Relaxed point defects in AgP15 (P-1)

Each is one defect in a periodic cell, named by the atoms that it adds and removes. Nearby atoms may have rearranged, and its site needn't be the most stable one. Unless it was free, the lattice is the bulk crystal's, which may come from another functional.

Rh in place of one P atom (Ag4P59Rh, charge -2), loosely relaxed in r2SCAN+rVV10:
64
Lattice="4.4186 8.6875 -0.0237 -1.6362 -2.6123 10.7574 9.5523 -8.5548 -0.1244" pbc="T T T"
P 8.575 -1.707 0.837
P 5.854 6.98 0.753
P 6.865 -4.494 1.044
P 2.735 1.296 0.965
P 9.785 1.313 0.973
P 4.168 4.162 1.055
P 0.91 0.266 1.591
P 7.957 0.28 1.584
P 3.954 6.262 1.609
P 6.655 -2.415 1.681
P 9.397 3.335 1.819
P 2.315 3.268 1.883
P 3.059 -2.514 2.197
P 4.358 0.429 2.27
P 8.418 -5.329 2.41
P 10.103 -2.487 2.355
P 11.336 0.484 2.371
P 5.802 3.369 2.37
P 3.291 -0.888 3.658
P 4.674 2.05 3.735
P 6.321 5.063 3.674
P 7.232 -6.544 3.802
P 7.133 -2.302 3.832
P 10.264 -0.822 3.772
P 1.143 -0.193 3.756
P 8.102 -0.192 3.776
P 4.523 6.372 3.761
P 8.922 -3.717 3.868
P 5.224 -5.676 3.958
P 2.647 2.839 3.979
Ag 9.382 -7.265 5.265
Ag 6.6 1.148 5.341
Ag 3.08 4.847 5.325
Ag 5.582 -3.648 5.382
Rh 9.568 -4.552 5.977
P 7.924 -8.658 6.662
P 10.877 -2.704 6.702
P 7.014 3.216 6.688
P 6.104 -7.482 6.846
P 7.476 -4.376 6.853
P 4.142 -2.304 6.929
P 5.14 -0.209 6.946
P 8.959 -1.618 6.969
P 5.011 4.043 6.987
P 1.974 -1.632 7.102
P 3.334 1.095 7.106
P 9.994 -5.57 8.063
P 6.55 -5.826 8.236
P 9.417 0.032 8.329
P 7.91 -2.86 8.448
P 3.895 2.767 8.417
P 0.953 -3.014 8.457
P 2.25 -0.056 8.62
P 8.477 -8.675 8.733
P 3.004 -5.869 8.797
P 11.394 -2.846 8.808
P 4.434 -2.857 9.076
P 5.814 -0.136 9.067
P 8.346 -6.553 9.305
P 9.629 -3.893 9.538
P 6.635 -9.51 9.661
P 2.61 -3.89 9.703
P 5.574 1.951 9.651
P 3.94 -0.9 9.945

Rh in place of one P atom (Ag4P59Rh), loosely relaxed in r2SCAN+rVV10:
64
Lattice="4.4186 8.6875 -0.0237 -1.6362 -2.6123 10.7574 9.5523 -8.5548 -0.1244" pbc="T T T"
P 8.558 -1.685 0.778
P 5.854 6.979 0.832
P 9.86 1.309 0.942
P 6.9 -4.474 1.005
P 2.692 1.313 1.098
P 4.124 4.141 1.166
P 7.988 0.307 1.499
P 6.65 -2.389 1.616
P 0.879 0.252 1.681
P 9.401 3.351 1.71
P 3.944 6.256 1.666
P 2.238 3.292 1.974
P 3.043 -2.509 2.298
P 10.131 -2.431 2.297
P 8.393 -5.297 2.442
P 11.356 0.547 2.433
P 4.294 0.489 2.47
P 5.714 3.349 2.544
P 10.227 -0.786 3.742
P 8.075 -0.13 3.703
P 7.116 -6.437 3.836
P 8.949 -3.612 3.76
P 7.136 -2.248 3.768
P 3.238 -0.898 3.79
P 6.295 5.072 3.777
P 4.496 6.36 3.816
P 5.113 -5.59 3.868
P 1.072 -0.236 3.857
P 4.525 2.111 3.947
P 2.446 2.868 4.105
Ag 9.189 -7.27 5.201
Ag 5.621 -3.588 5.327
Ag 6.641 1.123 5.413
Ag 3.096 4.893 5.378
Rh 9.784 -4.526 5.786
P 7.625 -8.951 6.537
P 7.657 -4.381 6.65
P 10.888 -2.435 6.672
P 7.07 3.201 6.737
P 5.918 -7.552 6.813
P 4.197 -2.343 6.988
P 8.866 -1.517 7.031
P 5.191 -0.24 7.011
P 5.057 4.018 7.025
P 2.032 -1.684 7.139
P 3.389 1.053 7.141
P 10.168 -5.641 7.855
P 6.712 -5.881 7.999
P 7.966 -2.976 8.374
P 3.952 2.731 8.448
P 0.996 -3.048 8.499
P 9.347 0.069 8.453
P 8.462 -8.838 8.562
P 2.296 -0.101 8.648
P 3.034 -5.883 8.849
P 11.458 -2.782 8.776
P 8.511 -6.687 8.995
P 4.458 -2.881 9.143
P 5.823 -0.166 9.142
P 9.764 -4.009 9.354
P 6.659 -9.488 9.696
P 5.605 1.931 9.71
P 2.632 -3.91 9.764
P 3.951 -0.928 10.015

Rh in place of one P atom (Ag4P59Rh, charge -4), loosely relaxed in r2SCAN+rVV10:
64
Lattice="4.4186 8.6875 -0.0237 -1.6362 -2.6123 10.7574 9.5523 -8.5548 -0.1244" pbc="T T T"
P 8.387 -1.485 0.671
P 9.724 1.38 0.738
P 1.531 -1.675 0.819
P 6.809 -4.404 0.893
P 2.838 1.301 1.05
P 4.301 4.157 1.064
P 7.942 0.437 1.53
P 6.611 -2.35 1.617
P 0.968 0.303 1.596
P 4.016 6.268 1.552
P 9.404 3.345 1.71
P 2.383 3.334 1.798
P 10.108 -2.462 2.004
P 11.365 0.49 2.039
P 8.436 -5.308 2.145
P 3.095 -2.456 2.319
P 4.38 0.516 2.489
P 5.824 3.397 2.538
P 7.295 -6.599 3.545
P 9.065 -3.708 3.49
P 10.499 -0.915 3.488
P 4.479 6.438 3.735
P 5.289 -5.765 3.83
P 7.269 -2.426 3.762
P 3.252 -0.828 3.788
P 1.071 -0.169 3.784
P 6.298 5.146 3.768
P 4.58 2.19 3.919
P 2.595 3.044 3.938
P 8.361 -0.686 4.395
Ag 5.644 -3.71 5.24
Ag 9.057 -7.435 5.262
Ag 3.004 5.061 5.375
Ag 7.137 0.912 5.919
P 9.595 -5.354 6.549
Rh 9.037 -1.085 6.604
P 7.606 -4.494 6.723
P 11.174 -2.126 6.774
P 7.164 3.156 6.825
P 4.203 -2.372 6.924
P 5.178 -0.265 6.937
P 5.128 3.977 6.871
P 7.855 -8.844 6.977
P 5.94 -7.771 7.026
P 2.026 -1.694 7.029
P 3.361 1.029 7.021
P 7.842 -2.665 7.9
P 6.413 -5.771 8.065
P 0.924 -3.044 8.338
P 3.911 2.75 8.266
P 2.253 -0.106 8.535
P 9.807 -5.602 8.689
P 9.267 0.079 8.672
P 11.345 -2.739 8.929
P 2.962 -5.851 8.977
P 8.371 -8.628 9.113
P 4.427 -2.9 9.097
P 5.783 -0.147 9.083
P 9.345 -3.554 9.393
P 7.955 -6.501 9.513
P 2.53 -3.823 9.729
P 5.478 1.949 9.657
P 6.501 -9.494 9.916
P 3.916 -0.933 9.941

Rh in place of one P atom (Ag4P59Rh, charge -3, atomic moments summing to 0.6 μB), relaxed in r2SCAN+rVV10:
64
Lattice="4.4186 8.6875 -0.0237 -1.6362 -2.6123 10.7574 9.5523 -8.5548 -0.1244" pbc="T T T"
P 5.916 7.033 0.726
P 6.793 -4.461 0.819
P 8.276 -1.629 0.796
P 9.643 1.304 0.89
P 2.807 1.316 0.986
P 4.261 4.173 1.002
P 4.005 6.279 1.529
P 6.478 -2.471 1.605
P 0.951 0.31 1.571
P 7.888 0.303 1.733
P 9.385 3.328 1.708
P 2.375 3.324 1.806
P 10.1 -2.442 2.091
P 11.392 0.536 2.073
P 8.432 -5.223 2.164
P 3.091 -2.459 2.206
P 4.383 0.503 2.37
P 5.841 3.394 2.39
P 7.325 -6.523 3.548
P 10.528 -0.841 3.524
P 9.138 -3.685 3.605
P 3.29 -0.848 3.694
P 1.109 -0.183 3.745
P 6.338 5.109 3.662
P 4.521 6.406 3.693
P 5.326 -5.669 3.827
P 4.664 2.161 3.809
P 8.391 -0.236 3.887
P 2.651 2.994 3.928
P 7.709 -2.208 4.556
Ag 2.734 5.157 5.149
Ag 9.055 -7.489 5.21
Ag 5.698 -3.679 5.263
Ag 7.191 0.955 5.729
P 9.579 -5.457 6.597
Rh 8.752 -1.412 6.6
P 10.976 -2.108 6.698
P 7.569 -4.65 6.82
P 7.214 3.175 6.816
P 5.184 3.983 6.827
P 7.681 -8.828 6.877
P 4.282 -2.354 6.947
P 5.854 -7.595 7.03
P 2.105 -1.688 6.954
P 5.288 -0.251 6.975
P 3.457 1.054 6.964
P 7.816 -2.881 8.064
P 6.412 -5.835 8.241
P 3.955 2.778 8.228
P 0.992 -3.027 8.276
P 2.262 -0.06 8.427
P 9.134 -0.034 8.464
P 9.866 -5.724 8.722
P 11.288 -2.758 8.836
P 8.259 -8.731 9.024
P 3.003 -5.839 8.973
P 4.417 -2.831 9.137
P 5.768 -0.101 9.141
P 9.398 -3.694 9.47
P 8.03 -6.629 9.585
P 2.542 -3.809 9.731
P 5.495 2.004 9.663
P 10.778 -0.832 9.8
P 3.85 -0.854 9.915

Rh in place of one P atom (Ag4P59Rh, charge -1, atomic moments summing to 0.5 μB), loosely relaxed in r2SCAN+rVV10:
64
Lattice="4.4186 8.6875 -0.0237 -1.6362 -2.6123 10.7574 9.5523 -8.5548 -0.1244" pbc="T T T"
P 8.575 -1.696 0.828
P 5.859 6.987 0.753
P 6.894 -4.48 1.031
P 2.729 1.302 0.983
P 9.837 1.306 0.97
P 4.169 4.159 1.061
P 0.908 0.266 1.6
P 7.985 0.293 1.559
P 3.962 6.26 1.606
P 6.662 -2.4 1.661
P 9.415 3.339 1.774
P 2.31 3.276 1.89
P 3.064 -2.509 2.201
P 4.351 0.446 2.3
P 8.428 -5.308 2.425
P 10.127 -2.461 2.359
P 11.366 0.504 2.408
P 5.797 3.366 2.387
P 3.29 -0.89 3.673
P 6.329 5.064 3.678
P 7.212 -6.497 3.815
P 8.932 -3.663 3.832
P 7.135 -2.27 3.817
P 10.259 -0.798 3.782
P 1.133 -0.21 3.769
P 8.099 -0.155 3.758
P 4.652 2.07 3.763
P 4.528 6.366 3.756
P 5.202 -5.642 3.921
P 2.611 2.843 3.994
Ag 9.315 -7.317 5.254
Ag 6.593 1.156 5.348
Ag 3.059 4.872 5.318
Ag 5.592 -3.627 5.36
Rh 9.617 -4.558 5.947
P 7.849 -8.758 6.656
P 10.847 -2.648 6.694
P 7.027 3.223 6.69
P 6.057 -7.512 6.832
P 7.52 -4.367 6.812
P 4.154 -2.305 6.938
P 8.911 -1.577 6.994
P 5.152 -0.207 6.957
P 5.019 4.047 6.976
P 1.989 -1.64 7.087
P 3.346 1.092 7.096
P 10.018 -5.593 8.034
P 6.572 -5.837 8.167
P 0.958 -3.011 8.445
P 7.913 -2.881 8.446
P 9.382 0.057 8.364
P 3.904 2.769 8.403
P 2.252 -0.06 8.601
P 8.462 -8.71 8.723
P 3.001 -5.859 8.802
P 11.404 -2.81 8.807
P 4.43 -2.852 9.088
P 5.8 -0.13 9.084
P 8.359 -6.576 9.239
P 9.665 -3.917 9.496
P 6.616 -9.493 9.684
P 2.604 -3.882 9.706
P 5.569 1.961 9.655
P 3.927 -0.895 9.951

Rh in place of one P atom (Ag4P59Rh, charge +1, atomic moments summing to 0.6 μB), loosely relaxed in r2SCAN+rVV10:
64
Lattice="4.4186 8.6875 -0.0237 -1.6362 -2.6123 10.7574 9.5523 -8.5548 -0.1244" pbc="T T T"
P 5.844 6.993 0.703
P 8.658 -1.61 0.877
P 6.944 -4.41 0.995
P 2.731 1.282 0.987
P 4.195 4.114 0.998
P 9.974 1.356 1.1
P 6.665 -2.29 1.477
P 3.955 6.219 1.536
P 0.901 0.26 1.594
P 8.068 0.393 1.574
P 9.428 3.426 1.644
P 2.333 3.269 1.864
P 3.057 -2.539 2.115
P 4.356 0.425 2.291
P 5.816 3.322 2.328
P 8.364 -5.151 2.547
P 10.117 -2.371 2.551
P 11.41 0.662 2.697
P 3.32 -0.965 3.63
P 6.345 5.021 3.606
P 6.944 -2.054 3.674
P 1.163 -0.335 3.728
P 4.663 2.062 3.738
P 4.534 6.298 3.684
P 5.024 -5.429 3.833
P 8.036 -0.008 3.761
P 8.663 -3.446 3.892
P 10.2 -0.669 3.926
P 7.038 -6.162 4.004
P 2.655 2.881 3.972
Ag 5.165 -3.272 4.976
Ag 6.509 1.217 5.373
Ag 3.137 4.894 5.357
Ag 0.255 0.626 5.804
Rh 7.875 -4.792 6.022
P 9.777 -5.704 6.685
P 9.128 -1.592 6.717
P 7.051 3.227 6.735
P 6.014 -7.641 6.763
P 11.291 -2.266 6.803
P 7.843 -8.904 6.894
P 4.162 -2.282 7.001
P 5.187 -0.212 7.016
P 5.044 4.043 6.974
P 2 -1.643 7.105
P 3.372 1.069 7.112
P 7.981 -3.143 7.648
P 6.589 -5.782 7.693
P 9.231 -0.011 8.243
P 0.945 -3.009 8.448
P 3.9 2.774 8.385
P 2.252 -0.068 8.621
P 2.963 -5.849 8.862
P 9.923 -5.763 8.897
P 8.274 -8.678 9.045
P 11.325 -2.753 8.967
P 4.42 -2.869 9.135
P 5.775 -0.123 9.163
P 7.932 -6.543 9.395
P 9.377 -3.693 9.368
P 2.569 -3.865 9.747
P 5.523 1.979 9.705
P 10.782 -0.772 9.778
P 3.898 -0.911 9.998

Rh in place of one P atom (Ag4P59Rh, charge +2), relaxed in r2SCAN+rVV10:
64
Lattice="4.4186 8.6875 -0.0237 -1.6362 -2.6123 10.7574 9.5523 -8.5548 -0.1244" pbc="T T T"
P 5.819 6.952 0.713
P 8.696 -1.62 0.896
P 6.989 -4.411 0.981
P 2.695 1.245 1.008
P 4.164 4.074 1.009
P 10.012 1.347 1.103
P 6.687 -2.291 1.447
P 3.927 6.179 1.541
P 0.868 0.218 1.605
P 8.095 0.392 1.558
P 9.458 3.427 1.602
P 2.305 3.234 1.876
P 3.029 -2.582 2.126
P 4.327 0.381 2.305
P 5.796 3.281 2.335
P 8.384 -5.145 2.559
P 10.136 -2.369 2.593
P 11.427 0.666 2.718
P 6.934 -2.045 3.65
P 3.297 -1.013 3.645
P 6.323 4.973 3.619
P 1.129 -0.401 3.735
P 8.036 0.005 3.747
P 4.664 2.013 3.75
P 4.503 6.237 3.688
P 5.032 -5.397 3.792
P 8.652 -3.431 3.9
P 10.197 -0.65 3.945
P 7.04 -6.142 4.005
P 2.64 2.823 3.989
Ag 5.145 -3.254 4.962
Ag 6.535 1.211 5.395
Ag 3.023 4.843 5.366
Ag 0.27 0.73 5.736
Rh 7.89 -4.755 6.016
P 9.76 -5.675 6.693
P 9.146 -1.557 6.713
P 6.024 -7.604 6.755
P 11.313 -2.227 6.8
P 7.049 3.219 6.761
P 7.872 -8.855 6.887
P 4.163 -2.287 7.007
P 5.193 -0.216 7.023
P 5.035 4.036 6.969
P 2.003 -1.65 7.09
P 3.379 1.066 7.102
P 6.593 -5.742 7.688
P 7.997 -3.104 7.651
P 9.255 0.023 8.242
P 0.936 -3.007 8.435
P 3.89 2.772 8.378
P 2.248 -0.067 8.598
P 2.946 -5.848 8.894
P 9.961 -5.719 8.907
P 8.318 -8.647 9.03
P 11.364 -2.723 8.957
P 4.408 -2.873 9.144
P 5.767 -0.123 9.174
P 7.962 -6.512 9.356
P 9.408 -3.648 9.356
P 5.498 1.977 9.717
P 6.403 -9.428 9.791
P 2.546 -3.855 9.755
P 3.889 -0.912 9.996

B in place of one P atom (Ag4BP59), loosely relaxed in r2SCAN+rVV10:
64
Lattice="4.4186 8.6875 -0.0237 -1.6362 -2.6123 10.7574 9.5523 -8.5548 -0.1244" pbc="T T T"
P 8.508 -1.616 0.717
P 5.897 7.024 0.705
P 2.771 1.316 0.946
P 6.857 -4.483 1.011
P 9.789 1.375 0.952
P 4.252 4.157 0.972
P 6.608 -2.377 1.512
P 0.93 0.301 1.547
P 7.947 0.35 1.522
P 3.999 6.259 1.504
P 2.378 3.312 1.808
P 9.384 3.375 1.798
P 3.083 -2.46 2.187
P 10.094 -2.401 2.195
P 4.358 0.47 2.294
P 11.357 0.544 2.342
P 5.844 3.388 2.343
P 8.425 -5.245 2.417
P 6.339 5.095 3.634
P 8.931 -3.518 3.675
P 7.112 -2.234 3.674
P 3.274 -0.846 3.667
P 10.257 -0.791 3.681
P 1.102 -0.191 3.722
P 8.089 -0.132 3.705
P 4.677 2.117 3.724
P 4.525 6.39 3.667
P 7.227 -6.492 3.795
P 5.21 -5.668 3.938
P 2.662 2.937 3.918
Ag 9.249 -7.496 5.312
Ag 5.649 -3.595 5.261
Ag 6.596 1.166 5.311
Ag 3.152 4.959 5.291
P 9.759 -5.45 6.674
P 7.751 -4.611 6.747
P 11.147 -2.221 6.737
P 7.062 3.213 6.672
P 7.772 -8.868 6.883
P 5.946 -7.638 6.924
P 4.219 -2.335 6.926
P 5.209 -0.234 6.949
P 5.053 4.037 6.899
P 2.043 -1.686 6.976
P 3.398 1.065 6.988
B 9.482 -1.828 7.636
P 6.478 -5.844 8.105
P 7.95 -2.936 8.164
P 0.96 -3.004 8.349
P 3.898 2.765 8.289
P 2.24 -0.072 8.459
P 9.276 -0.048 8.457
P 2.958 -5.85 8.802
P 9.925 -5.769 8.809
P 11.299 -2.74 8.917
P 8.335 -8.726 9.044
P 4.396 -2.835 9.096
P 5.75 -0.114 9.103
P 8.017 -6.618 9.547
P 9.43 -3.769 9.611
P 5.512 1.99 9.632
P 2.56 -3.861 9.68
P 6.458 -9.444 9.898
P 3.844 -0.867 9.908

B in place of one P atom (Ag4BP59, charge +2), loosely relaxed in r2SCAN+rVV10:
64
Lattice="4.4186 8.6875 -0.0237 -1.6362 -2.6123 10.7574 9.5523 -8.5548 -0.1244" pbc="T T T"
P 8.489 -1.646 0.717
P 5.877 6.985 0.716
P 6.854 -4.501 0.944
P 9.787 1.311 0.941
P 2.755 1.266 0.979
P 4.228 4.127 0.98
P 6.572 -2.4 1.462
P 7.923 0.324 1.513
P 3.974 6.225 1.513
P 0.905 0.259 1.561
P 9.372 3.34 1.693
P 2.353 3.276 1.805
P 3.069 -2.508 2.191
P 10.068 -2.436 2.227
P 4.348 0.425 2.321
P 5.843 3.341 2.339
P 8.41 -5.272 2.363
P 11.345 0.515 2.353
P 7.055 -2.282 3.64
P 6.341 5.035 3.641
P 8.875 -3.576 3.673
P 3.281 -0.91 3.685
P 10.25 -0.814 3.696
P 1.102 -0.28 3.716
P 8.072 -0.181 3.682
P 4.703 2.073 3.742
P 4.514 6.318 3.673
P 7.24 -6.493 3.775
P 5.22 -5.638 3.852
P 2.694 2.945 3.927
Ag 5.237 -3.497 5.038
Ag 9.471 -7.496 5.343
Ag 6.739 1.169 5.339
Ag 3.037 4.953 5.328
P 9.648 -5.404 6.615
P 7.067 3.201 6.716
P 6.091 -7.564 6.819
P 9.13 -1.667 6.813
P 7.898 -8.835 6.94
P 4.223 -2.259 6.941
P 11.305 -2.256 6.888
P 5.058 4.065 6.904
P 2.054 -1.635 6.977
P 5.231 -0.169 6.961
P 3.404 1.11 6.994
B 8.062 -4.786 7.436
P 6.501 -5.812 8.083
P 8.033 -2.957 8.194
P 9.268 0.014 8.232
P 0.996 -2.972 8.348
P 3.911 2.797 8.303
P 2.269 -0.04 8.473
P 9.889 -5.725 8.756
P 2.985 -5.826 8.856
P 8.322 -8.662 9.129
P 4.448 -2.814 9.094
P 11.426 -2.724 9.071
P 5.789 -0.085 9.116
P 7.945 -6.564 9.595
P 9.547 -3.682 9.635
P 2.595 -3.814 9.682
P 5.52 2.013 9.654
P 6.39 -9.431 9.827
P 3.893 -0.852 9.915

B in place of one P atom (Ag4BP59, charge -1, atomic moments summing to 0.4 μB), loosely relaxed in r2SCAN+rVV10:
64
Lattice="4.4186 8.6875 -0.0237 -1.6362 -2.6123 10.7574 9.5523 -8.5548 -0.1244" pbc="T T T"
P 8.458 -1.588 0.697
P 5.888 7.025 0.756
P 9.758 1.381 0.906
P 6.832 -4.447 0.971
P 2.752 1.325 1.006
P 4.239 4.161 1.027
P 6.59 -2.358 1.555
P 0.92 0.297 1.615
P 7.932 0.365 1.553
P 4 6.259 1.582
P 9.383 3.378 1.778
P 2.377 3.316 1.891
P 10.085 -2.393 2.117
P 3.084 -2.462 2.22
P 11.358 0.544 2.246
P 8.427 -5.238 2.328
P 4.351 0.474 2.336
P 5.851 3.382 2.372
P 8.972 -3.542 3.615
P 10.314 -0.804 3.619
P 7.264 -6.509 3.714
P 7.161 -2.249 3.701
P 3.291 -0.859 3.709
P 8.143 -0.149 3.723
P 6.364 5.077 3.673
P 4.547 6.367 3.74
P 1.116 -0.214 3.781
P 4.699 2.114 3.771
P 5.248 -5.68 3.91
P 2.697 2.956 3.995
Ag 9.195 -7.522 5.306
Ag 5.706 -3.631 5.272
Ag 6.657 1.137 5.345
Ag 3.046 5.018 5.386
P 9.708 -5.477 6.648
P 7.093 3.195 6.702
P 7.719 -4.601 6.756
P 11.072 -2.229 6.844
P 7.733 -8.887 6.888
P 5.946 -7.591 6.885
P 4.246 -2.362 6.933
P 5.079 4.017 6.909
P 2.069 -1.709 6.992
P 5.233 -0.257 6.958
P 3.419 1.04 7.006
B 9.234 -1.691 7.234
P 6.471 -5.833 8.116
P 7.983 -2.882 8.086
P 9.174 -0.07 8.268
P 3.918 2.746 8.298
P 0.978 -3.023 8.362
P 2.254 -0.095 8.473
P 2.982 -5.869 8.833
P 9.912 -5.772 8.782
P 11.356 -2.753 9.03
P 8.246 -8.721 9.057
P 4.417 -2.857 9.105
P 5.772 -0.133 9.112
P 8.008 -6.608 9.549
P 9.466 -3.757 9.569
P 5.529 1.97 9.648
P 2.576 -3.875 9.697
P 6.341 -9.45 9.845
P 3.866 -0.889 9.917

B in place of one P atom (Ag4BP59, charge +1, atomic moments summing to 0.6 μB), loosely relaxed in r2SCAN+rVV10:
64
Lattice="4.4186 8.6875 -0.0237 -1.6362 -2.6123 10.7574 9.5523 -8.5548 -0.1244" pbc="T T T"
P 8.522 -1.624 0.721
P 5.908 6.995 0.715
P 9.807 1.338 0.941
P 6.874 -4.492 0.955
P 2.775 1.286 0.979
P 4.25 4.132 0.985
P 6.607 -2.386 1.464
P 7.95 0.344 1.521
P 4.01 6.231 1.524
P 0.935 0.267 1.573
P 9.395 3.359 1.723
P 2.377 3.288 1.825
P 3.101 -2.496 2.179
P 10.083 -2.416 2.237
P 4.371 0.444 2.318
P 5.864 3.345 2.336
P 8.429 -5.252 2.379
P 11.357 0.545 2.365
P 7.062 -2.237 3.64
P 6.371 5.047 3.63
P 8.873 -3.543 3.68
P 3.304 -0.897 3.677
P 10.251 -0.786 3.701
P 1.123 -0.261 3.729
P 8.073 -0.144 3.693
P 4.709 2.091 3.743
P 4.551 6.335 3.681
P 7.239 -6.462 3.788
P 5.21 -5.628 3.88
P 2.701 2.941 3.941
Ag 5.191 -3.41 4.948
Ag 9.362 -7.514 5.302
Ag 6.658 1.156 5.334
Ag 3.122 4.964 5.333
P 9.64 -5.417 6.602
P 7.069 3.194 6.717
P 6.095 -7.594 6.829
P 9.138 -1.698 6.819
P 7.897 -8.872 6.938
P 4.202 -2.28 6.932
P 11.316 -2.291 6.875
P 5.066 4.04 6.918
P 2.039 -1.647 7.005
P 5.206 -0.194 6.963
P 3.388 1.092 7.022
B 8.09 -4.83 7.454
P 6.504 -5.834 8.081
P 8.033 -2.99 8.194
P 9.262 -0.012 8.236
P 3.899 2.788 8.32
P 0.983 -2.995 8.364
P 2.246 -0.048 8.502
P 9.875 -5.739 8.739
P 2.966 -5.844 8.853
P 8.31 -8.687 9.127
P 4.424 -2.831 9.083
P 11.422 -2.743 9.06
P 5.764 -0.098 9.116
P 7.939 -6.588 9.601
P 9.55 -3.7 9.646
P 2.582 -3.838 9.698
P 5.506 1.999 9.666
P 6.379 -9.456 9.827
P 3.874 -0.873 9.92

B in place of one P atom (Ag4BP59, charge -2), loosely relaxed in r2SCAN+rVV10:
64
Lattice="4.4186 8.6875 -0.0237 -1.6362 -2.6123 10.7574 9.5523 -8.5548 -0.1244" pbc="T T T"
P 8.451 -1.583 0.666
P 5.879 7.04 0.757
P 9.74 1.418 0.905
P 6.802 -4.442 0.965
P 2.751 1.333 0.998
P 4.238 4.175 1.03
P 7.932 0.368 1.547
P 6.594 -2.357 1.566
P 0.924 0.309 1.629
P 3.999 6.272 1.597
P 9.381 3.391 1.843
P 2.376 3.322 1.891
P 10.089 -2.387 2.06
P 3.087 -2.451 2.201
P 11.355 0.565 2.207
P 8.433 -5.237 2.28
P 4.361 0.478 2.317
P 5.85 3.394 2.37
P 9.007 -3.555 3.575
P 10.343 -0.807 3.575
P 7.305 -6.51 3.696
P 7.185 -2.272 3.717
P 3.304 -0.854 3.694
P 8.169 -0.166 3.701
P 6.379 5.088 3.665
P 4.563 6.378 3.748
P 1.13 -0.192 3.8
P 4.704 2.11 3.761
P 5.322 -5.643 3.965
P 2.694 2.934 3.992
Ag 9.226 -7.396 5.333
Ag 6.674 1.119 5.333
Ag 3.108 4.976 5.367
Ag 6.044 -3.783 5.523
P 9.404 -5.3 6.638
P 7.12 3.18 6.688
P 9.026 -1.672 6.846
P 7.789 -8.855 6.874
P 5.996 -7.548 6.88
P 4.273 -2.401 6.885
P 11.182 -2.316 6.851
P 5.239 -0.286 6.941
P 5.108 4.001 6.891
B 7.639 -4.607 7.013
P 2.074 -1.711 6.995
P 3.427 1.017 6.985
P 6.467 -5.742 8.055
P 7.837 -3.016 8.093
P 9.224 -0.02 8.283
P 3.927 2.733 8.266
P 0.992 -3.041 8.353
P 2.261 -0.096 8.47
P 9.839 -5.727 8.736
P 3.001 -5.887 8.821
P 8.272 -8.683 9.049
P 11.309 -2.781 9.032
P 4.44 -2.871 9.069
P 5.782 -0.142 9.096
P 7.945 -6.584 9.561
P 9.424 -3.723 9.602
P 5.531 1.964 9.622
P 2.603 -3.889 9.681
P 10.796 -0.789 9.789
P 3.884 -0.907 9.902

Mo in place of one P atom (Ag4MoP59, charge +1), loosely relaxed in r2SCAN+rVV10:
64
Lattice="4.4186 8.6875 -0.0237 -1.6362 -2.6123 10.7574 9.5523 -8.5548 -0.1244" pbc="T T T"
P 8.623 -1.71 0.819
P 5.871 7.01 0.813
P 6.95 -4.519 1.04
P 9.882 1.278 0.961
P 2.709 1.331 1.076
P 4.152 4.161 1.126
P 8.006 0.288 1.503
P 6.678 -2.415 1.57
P 3.953 6.278 1.617
P 0.888 0.283 1.655
P 9.417 3.333 1.669
P 2.276 3.31 1.958
P 3.05 -2.47 2.298
P 10.13 -2.452 2.413
P 4.314 0.486 2.432
P 11.353 0.535 2.49
P 5.758 3.389 2.49
P 8.386 -5.314 2.553
P 7.058 -2.229 3.741
P 8.031 -0.112 3.708
P 5.043 -5.606 3.832
P 3.232 -0.853 3.783
P 10.188 -0.765 3.8
P 1.059 -0.188 3.836
P 6.288 5.108 3.757
P 4.485 6.4 3.776
P 7.05 -6.441 3.886
P 8.86 -3.591 3.857
P 4.599 2.12 3.882
P 2.545 2.885 4.079
Ag 5.413 -3.548 5.207
Ag 9.221 -7.137 5.277
Ag 6.584 1.155 5.388
Ag 3.088 4.925 5.365
Mo 9.647 -4.249 6.234
P 7.644 -8.792 6.596
P 7.336 -4.506 6.614
P 11.157 -2.206 6.68
P 7.075 3.197 6.737
P 5.831 -7.525 6.913
P 8.921 -1.536 6.897
P 4.151 -2.298 6.966
P 5.2 -0.237 7.013
P 5.073 4.035 7.028
P 3.396 1.047 7.145
P 1.997 -1.645 7.163
P 10.049 -6.148 7.499
P 8.192 -3.149 8.137
P 6.577 -5.919 8.203
P 3.958 2.735 8.432
P 1.032 -3.052 8.526
P 9.31 -0.024 8.481
P 8.414 -8.831 8.664
P 11.602 -2.711 8.718
P 2.322 -0.094 8.694
P 3.023 -5.904 8.848
P 10.022 -4.209 8.87
P 8.449 -6.703 9.059
P 4.493 -2.889 9.09
P 5.834 -0.165 9.149
P 5.593 1.934 9.724
P 6.616 -9.517 9.758
P 2.684 -3.923 9.766
P 3.98 -0.958 10.016
